Relaxed surfaces of SrCeO3 (Pnma)

Miller indices refer to the conventional cell with roughly a = 6.1 Å, b = 8.6 Å, c = 6.0 Å. A slab's termination, or an adsorbate's site, needn't be the most stable one. Unless it was free, the lattice is the bulk crystal's, which may come from another functional.

A (010) slab (8 Ce, 24 O and 8 Sr atoms), relaxed in PBEsol with the first 20 atoms held:
40
Lattice="5.9697 0 0 0 6.1298 0 0 0 31.0402" pbc="T T F"
O 0.66 0.289 12.06
Sr 5.883 2.77 12.06
O 2.325 3.354 12.06
Sr 3.072 5.835 12.06
O 4.193 1.24 13.681
O 4.762 4.305 13.681
Ce 0 0 14.195
Ce 2.985 3.065 14.195
O 1.208 1.825 14.71
O 1.777 4.89 14.71
Sr 2.898 0.295 16.331
O 3.645 2.776 16.331
Sr 0.087 3.36 16.331
O 5.309 5.841 16.331
O 1.208 1.825 17.952
O 1.777 4.89 17.952
Ce 0 0 18.466
Ce 2.985 3.065 18.466
O 4.193 1.24 18.98
O 4.762 4.305 18.98
O 3.589 2.725 7.872
O 5.365 5.79 7.872
Sr 3.117 0.354 8.004
Sr 5.838 3.419 8.004
O 1.149 1.855 9.36
O 1.835 4.92 9.36
Ce 2.953 3.061 9.893
Ce 0.032 6.126 9.893
O 4.076 1.093 10.305
O 4.879 4.158 10.305
O 0.617 0.247 20.625
O 2.368 3.312 20.625
Sr 5.873 2.813 20.689
Sr 3.081 5.878 20.689
O 4.306 1.392 22.22
O 4.649 4.457 22.22
Ce 0.064 0.013 22.696
Ce 2.921 3.078 22.696
O 1.186 1.877 22.953
O 1.799 4.941 22.953

A (100) slab (8 Ce, 24 O and 8 Sr atoms), relaxed in PBEsol:
40
Lattice="5.9697 0 0 0 8.5406 0 0 0 27.2552" pbc="T T F"
O 1.949 4.397 8.218
O 1.949 8.414 8.218
O 5.326 6.405 8.717
Sr 2.836 2.135 8.971
Ce 0.1 4.348 9.047
Ce 0.1 8.463 9.047
O 0.456 2.135 9.277
Sr 2.973 6.405 9.259
O 4.223 0.458 10.251
O 4.223 3.812 10.251
O 1.122 4.759 10.945
O 1.122 8.051 10.945
Sr 5.842 2.135 11.765
O 3.635 6.405 11.792
Ce 2.986 4.291 12.079
Ce 2.986 8.52 12.079
O 2.342 2.135 12.233
Sr 0.07 6.405 12.453
O 4.751 0.499 13.337
O 4.751 3.771 13.337
O 1.766 4.769 13.918
O 1.766 8.041 13.918
Sr 3.055 2.135 14.803
O 5.327 6.405 15.022
Ce 0.001 0.021 15.176
Ce 0.001 4.249 15.176
O 0.65 2.135 15.463
Sr 2.857 6.405 15.49
O 4.107 0.489 16.311
O 4.107 3.781 16.311
O 1.238 4.728 17.004
O 1.238 8.083 17.004
Sr 5.958 2.135 17.996
O 3.441 6.405 17.978
Ce 3.085 0.077 18.208
Ce 3.085 4.193 18.208
Sr 5.821 6.405 18.284
O 2.341 2.135 18.538
O 4.934 0.126 19.038
O 4.934 4.144 19.038

A (121) slab (16 Ce, 48 O and 16 Sr atoms), relaxed in PBEsol:
80
Lattice="8.5564 0 0 -0.2264 12.0873 0 0 0 27.2834" pbc="T T F"
O 7.894 10.39 8.081
O 4.132 1.959 8.248
O 8.375 3.955 8.339
O 4.36 8.013 8.28
O 2.188 5.671 8.513
Sr 2.17 3.189 9.021
Ce 4.39 0.148 9.147
Sr 6.232 3.115 9.128
Ce 0.085 5.848 9.069
Ce 4.21 6.191 9.149
Ce -0.147 11.995 9.085
O 2.084 11.49 9.218
Sr 6.475 8.885 9.281
O 6.545 0.685 9.386
Sr 2.356 9.07 9.355
O 6.44 6.002 9.503
O 0.246 7.919 10.024
O 4.036 4.242 10.291
O 4.642 10.295 10.285
O 0.782 1.675 10.427
O 3.563 7.341 10.904
O 0.445 4.925 11.045
O 8.12 10.908 10.989
O 4.128 1.07 11.139
O 6.529 3.022 11.549
Sr 6.448 0.161 11.934
O 6.421 8.328 11.884
Sr 2.028 0.023 11.955
Ce 0.14 2.996 12.13
Sr 6.743 5.855 12.108
Ce -0.025 8.993 12.071
Ce 4.318 9.065 12.139
O 2.119 9.633 12.098
Ce 4.393 3.047 12.186
Sr 2.342 5.844 12.384
O 2.266 3.191 12.809
O 4.674 5.024 13.239
O 8.34 1.115 13.252
O 0.42 7.158 13.263
O 4.957 10.736 13.452
O 7.991 4.342 13.831
O 4.834 1.875 14.031
O 3.971 7.92 14.02
O 8.274 10.054 14.044
O 2.126 11.886 14.474
Sr 2.049 9.233 14.899
Ce 0.073 6.013 15.144
Ce -0.002 12.031 15.098
O 2.272 5.444 15.185
Ce 4.416 6.084 15.213
Sr 6.205 9.222 15.176
Ce 4.251 12.081 15.153
Sr 6.726 2.829 15.349
Sr 2.589 2.967 15.328
O 6.527 6.749 15.399
O 6.419 12.055 15.735
O 0.49 1.92 16.144
O 3.946 10.152 16.239
O 4.827 4.169 16.295
O 0.828 7.737 16.38
O 3.836 1.315 16.856
O 8.306 4.782 16.998
O 0.355 10.835 16.992
O 4.146 7.159 17.259
O 6.508 9.075 17.78
O 6.629 2.305 17.897
Sr 2.035 6.008 17.928
Sr 6.472 6.192 18.003
Ce 0.227 2.842 18.137
O 2.307 3.587 18.066
Ce 0.181 8.887 18.134
Ce 4.538 3.082 18.199
Ce 4.307 9.23 18.215
Sr 6.716 11.962 18.155
Sr 2.221 11.888 18.262
O 2.204 9.406 18.771
O 4.572 11.123 18.944
O 0.486 1.031 19.036
O 0.031 7.064 19.003
O 5.054 4.687 19.202

A (001) slab (8 Ce, 24 O and 8 Sr atoms), relaxed in PBEsol:
40
Lattice="6.1298 0 0 0 8.5406 0 0 0 26.9499" pbc="T T F"
O 4.041 4.331 8.252
O 4.041 8.48 8.252
O 0.37 2.135 8.359
Sr 2.819 2.135 8.795
Ce 5.935 0.072 9.011
Ce 5.935 4.198 9.011
Sr 2.862 6.405 8.961
O 0.34 6.405 9.121
O 1.74 0.386 10.231
O 1.74 3.885 10.231
O 5.048 0.411 10.949
O 5.048 3.86 10.949
O 3.421 6.405 11.279
Sr 0.35 2.135 11.941
Ce 3.097 4.279 11.968
Sr 5.896 6.405 12.042
Ce 3.097 8.532 11.968
O 2.826 2.135 12.599
O 1.307 4.827 13.218
O 1.307 7.984 13.218
O 4.372 4.827 13.732
O 4.372 7.984 13.732
O 5.891 2.135 14.351
Sr 2.831 6.405 14.908
Sr 3.415 2.135 15.009
Ce 0.032 4.279 14.981
Ce 0.032 8.532 14.981
O 0.356 6.405 15.671
O 1.983 0.411 16.001
O 1.983 3.86 16.001
O 4.805 0.386 16.718
O 4.805 3.885 16.718
O 3.405 6.405 17.829
Ce 2.87 0.072 17.939
Ce 2.87 4.198 17.939
Sr 5.927 6.405 17.989
Sr 5.884 2.135 18.155
O 3.434 2.135 18.591
O 0.976 4.331 18.698
O 0.976 8.48 18.698

A (101) slab (12 Ce, 36 O and 12 Sr atoms), relaxed in PBEsol with the first 20 atoms held:
60
Lattice="8.5406 0 0 0 8.5564 0 0 0 27.2142" pbc="T T F"
Sr 6.405 6.285 12.067
Sr 6.405 2.128 12.191
O 4.784 4.403 12.335
O 8.026 4.403 12.335
O 0.514 7.865 12.335
O 3.756 7.865 12.335
Sr 2.135 1.584 12.478
Sr 2.135 5.984 12.603
O 2.135 3.685 13.799
O 4.784 1.81 14.065
O 8.026 1.81 14.065
O 6.405 7.549 14.201
Ce 0 3.939 14.473
Ce 4.27 3.939 14.473
Ce 0 8.217 14.473
Ce 4.27 8.217 14.473
O 2.135 0.328 14.745
O 0.514 6.067 14.881
O 3.756 6.067 14.881
O 6.405 4.193 15.147
O 4.85 0.113 8.099
O 7.961 0.113 8.099
Sr 6.405 1.869 8.082
O 0.538 3.799 8.141
O 3.732 3.799 8.141
Sr 6.405 6.807 8.076
Sr 2.135 5.726 8.296
Sr 2.135 1.92 8.435
O 2.135 7.999 9.356
O 4.83 6.198 9.774
O 7.98 6.198 9.774
O 6.405 3.313 9.947
Ce 4.286 4.048 10.186
Ce 8.525 4.048 10.186
Ce 0.048 8.312 10.155
Ce 4.222 8.312 10.155
O 0.598 1.893 10.524
O 3.672 1.893 10.524
O 2.135 4.779 10.472
O 6.405 0.077 10.752
Sr 6.405 1.925 16.406
O 0.463 3.47 16.621
O 3.808 3.47 16.621
Sr 6.405 6.226 16.558
O 4.795 8.54 16.633
O 8.016 8.54 16.633
Sr 2.135 5.835 16.825
Sr 2.135 1.637 16.92
O 4.442 5.991 18.18
O 8.369 5.991 18.18
O 2.135 7.954 18.189
O 6.405 3.602 18.296
Ce 0.008 3.838 18.695
Ce 4.262 3.838 18.695
Ce 4.319 8.143 18.705
Ce 8.492 8.143 18.705
O 0.329 1.704 18.87
O 3.941 1.704 18.87
O 2.135 4.241 18.901
O 6.405 8.139 19.194
